Relaxed structures: InAs0.875P0.125/In0.9375Ga0.0625P on InP(001)

Each layer is strained to the substrate's lattice, and an alloy is one quasirandom cell.

A superlattice of the two layers (As21GaIn47P27), relaxed in r2SCAN:
96
Lattice="8.3226 0 0 0 8.3226 0 0 0 36.2329" pbc="T T T"
In 0.003 0.006 0.773
In 4.159 0.002 0.77
In 4.196 4.158 0.812
In 8.287 4.155 0.814
As 2.081 0.004 2.343
As 6.242 0.006 2.337
As 2.08 4.157 2.344
P 6.242 4.157 2.333
In 2.076 2.081 3.915
In 6.246 2.124 3.867
In 2.079 6.241 3.904
In 6.243 6.2 3.855
As 4.175 6.236 5.45
As 4.174 2.086 5.457
As 8.31 2.086 5.475
As 8.309 6.237 5.453
In 4.163 4.163 7.028
In 8.322 4.173 7.043
In 4.169 8.321 7.02
In 8.316 8.312 7.036
As 2.088 4.174 8.604
As 6.235 4.174 8.606
As 2.088 8.31 8.604
As 6.235 8.31 8.607
In 2.082 2.087 10.16
In 6.24 2.081 10.153
In 2.124 6.236 10.203
In 6.2 6.241 10.197
As 4.166 2.09 11.728
As 8.317 2.092 11.727
P 4.168 6.231 11.726
As 8.318 6.231 11.724
In 4.163 8.279 13.232
In 4.202 4.204 13.272
In 8.28 4.164 13.315
In 8.321 8.321 13.275
As 2.092 4.169 14.818
P 6.229 4.171 14.82
As 2.094 8.315 14.821
As 6.229 8.315 14.825
In 6.229 2.125 16.338
In 2.092 2.083 16.38
In 2.081 6.24 16.397
In 6.241 6.2 16.358
As 4.172 2.088 17.94
As 8.311 2.088 17.917
As 8.313 6.234 17.947
As 4.17 6.235 17.95
In 4.169 0.005 19.508
In 8.315 0.01 19.499
In 0.003 4.151 19.514
In 4.159 4.157 19.523
P 2.078 0.016 20.974
P 6.245 0.007 20.978
P 2.078 4.146 20.994
P 6.244 4.154 20.981
In 2.079 6.247 22.433
In 6.244 6.242 22.434
In 2.08 2.077 22.486
In 6.243 2.08 22.457
P 4.181 2.079 23.946
P 8.303 2.079 23.948
P 4.163 6.243 23.893
P 8.321 6.244 23.896
In 4.185 4.185 25.387
In 8.3 4.185 25.389
In 4.185 8.299 25.389
In 8.299 8.299 25.391
P 2.081 4.163 26.812
P 2.081 8.321 26.812
P 6.242 4.265 26.905
P 6.242 8.219 26.904
In 2.081 2.08 28.265
In 6.242 2.08 28.266
In 2.081 6.242 28.267
Ga 6.242 6.243 28.266
P 4.264 6.244 29.628
P 8.22 6.244 29.628
P 0 2.078 29.72
P 4.161 2.078 29.722
In 4.184 4.186 31.14
In 8.3 4.185 31.14
In 4.18 8.297 31.148
In 8.304 8.298 31.148
P 2.08 4.183 32.584
P 6.242 4.165 32.631
P 2.08 8.301 32.605
P 6.242 8.319 32.635
In 2.081 2.092 34.054
In 6.241 2.082 34.088
In 2.076 6.231 34.092
In 6.246 6.24 34.096
P 0.006 2.093 35.543
P 4.155 2.092 35.546
P 4.163 6.23 35.56
P 8.32 6.231 35.567
